Relaxed crystal structures

TiVO4 (P21), relaxed in r2SCAN+U:
{"group": "P2_1", "cell": {"a": 4.761, "b": 4.839, "c": 5.005, "beta": 99.94}, "sites": [["Ti", "2a", 0.2822, 0.052, 0.9635], ["V", "2a", 0.7279, 0.9465, 0.5417], ["O", "2a", 0.068, 0.3294, 0.1049], ["O", "2a", 0.937, 0.6862, 0.3956], ["O", "2a", 0.4473, 0.7598, 0.2223], ["O", "2a", 0.5572, 0.2459, 0.2833]]}

TiVO4 (P212121), relaxed in r2SCAN+U:
{"group": "P2_12_12_1", "cell": {"a": 9.274, "b": 4.926, "c": 4.766}, "sites": [["Ti", "4a", 0.8846, 0.0416, 0.2555], ["V", "4a", 0.115, 0.9544, 0.7382], ["O", "4a", 0.7841, 0.3732, 0.1358], ["O", "4a", 0.2083, 0.6262, 0.8603], ["O", "4a", 0.977, 0.7355, 0.4965], ["O", "4a", 0.0269, 0.2606, 0.5098]]}

TiVO4 (P212121), relaxed in HSE06:
{"group": "P2_12_12_1", "cell": {"a": 9.236, "b": 4.89, "c": 4.746}, "sites": [["Ti", "4a", 0.8856, 0.0439, 0.2519], ["V", "4a", 0.1151, 0.9499, 0.7402], ["O", "4a", 0.7857, 0.3694, 0.1323], ["O", "4a", 0.2083, 0.63, 0.8625], ["O", "4a", 0.9759, 0.7352, 0.5013], ["O", "4a", 0.0256, 0.2597, 0.5046]]}

TiVO4 (Cmmm), relaxed in HSE06:
{"group": "Cmmm", "cell": {"a": 6.384, "b": 6.34, "c": 2.958}, "sites": [["Ti", "2a", 0, 0, 0], ["V", "2c", 0.5, 0, 0.5], ["O", "4g", 0.3053, 0, 0], ["O", "4j", 0, 0.2002, 0.5]]}

TiVO4 (Pc), relaxed in r2SCAN+U:
{"group": "Pc", "cell": {"a": 9.327, "b": 4.918, "c": 4.752, "beta": 90.05}, "sites": [["Ti", "2a", 0, 0.2042, 0], ["Ti", "2a", 0.2336, 0.2944, 0.5014], ["V", "2a", 0.5027, 0.2012, 0.9999], ["V", "2a", 0.7294, 0.2975, 0.4853], ["O", "2a", 0.0921, 0.4859, 0.2534], ["O", "2a", 0.1412, 0.0101, 0.249], ["O", "2a", 0.3306, 0.3783, 0.8826], ["O", "2a", 0.4079, 0.119, 0.3715], ["O", "2a", 0.5887, 0.4822, 0.7289], ["O", "2a", 0.6405, 0.0145, 0.738], ["O", "2a", 0.823, 0.378, 0.1322], ["O", "2a", 0.903, 0.1245, 0.6187]]}

TiVO4 (Pmc21), relaxed in r2SCAN+U:
{"group": "Pmc2_1", "cell": {"a": 3.694, "b": 8.967, "c": 5.772}, "sites": [["Ti", "2a", 0, 0.8823, 0.247], ["V", "2b", 0.5, 0.3854, 0.7732], ["O", "2a", 0, 0.0302, 0.4729], ["O", "2b", 0.5, 0.527, 0.5274], ["O", "2b", 0.5, 0.173, -0.1933], ["O", "2a", 0, 0.3356, 0.7081]]}

TiO2 (Pnma), no spin, relaxed in r2SCAN+U:
{"group": "Pnma", "cell": {"a": 5.123, "b": 3.208, "c": 6.403}, "sites": [["Ti", "4c", 0.2398, 0.25, 0.0944], ["O", "4c", 0.0004, 0.25, 0.854], ["O", "4c", 0.131, 0.25, 0.4074]]}

TiO2 (Pbcn), no spin, relaxed in r2SCAN+U:
{"group": "Pbcn", "cell": {"a": 4.549, "b": 5.51, "c": 4.911}, "sites": [["Ti", "4c", 0, 0.1733, 0.25], ["O", "8d", 0.2284, 0.1177, 0.581]]}

TiVO4 (Pca21), relaxed in r2SCAN+U:
{"group": "Pca2_1", "cell": {"a": 4.924, "b": 9.352, "c": 4.736}, "sites": [["Ti", "4a", 0.0439, 0.6358, 0.255], ["V", "4a", 0.9526, 0.8678, 0.7529], ["O", "4a", 0.3781, 0.5399, 0.1375], ["O", "4a", 0.6261, 0.9615, 0.9024], ["O", "4a", 0.7383, 0.7274, 0.4973], ["O", "4a", 0.2682, 0.7765, 0.506]]}

TiVO4 (Pca21), relaxed in r2SCAN:
{"group": "Pca2_1", "cell": {"a": 4.906, "b": 9.293, "c": 4.753}, "sites": [["Ti", "4a", 0.0449, 0.6365, 0.255], ["V", "4a", 0.9486, 0.8673, 0.7506], ["O", "4a", 0.377, 0.5396, 0.1393], ["O", "4a", 0.635, 0.9629, 0.8836], ["O", "4a", 0.7441, 0.7276, 0.5024], ["O", "4a", 0.2695, 0.7782, 0.507]]}
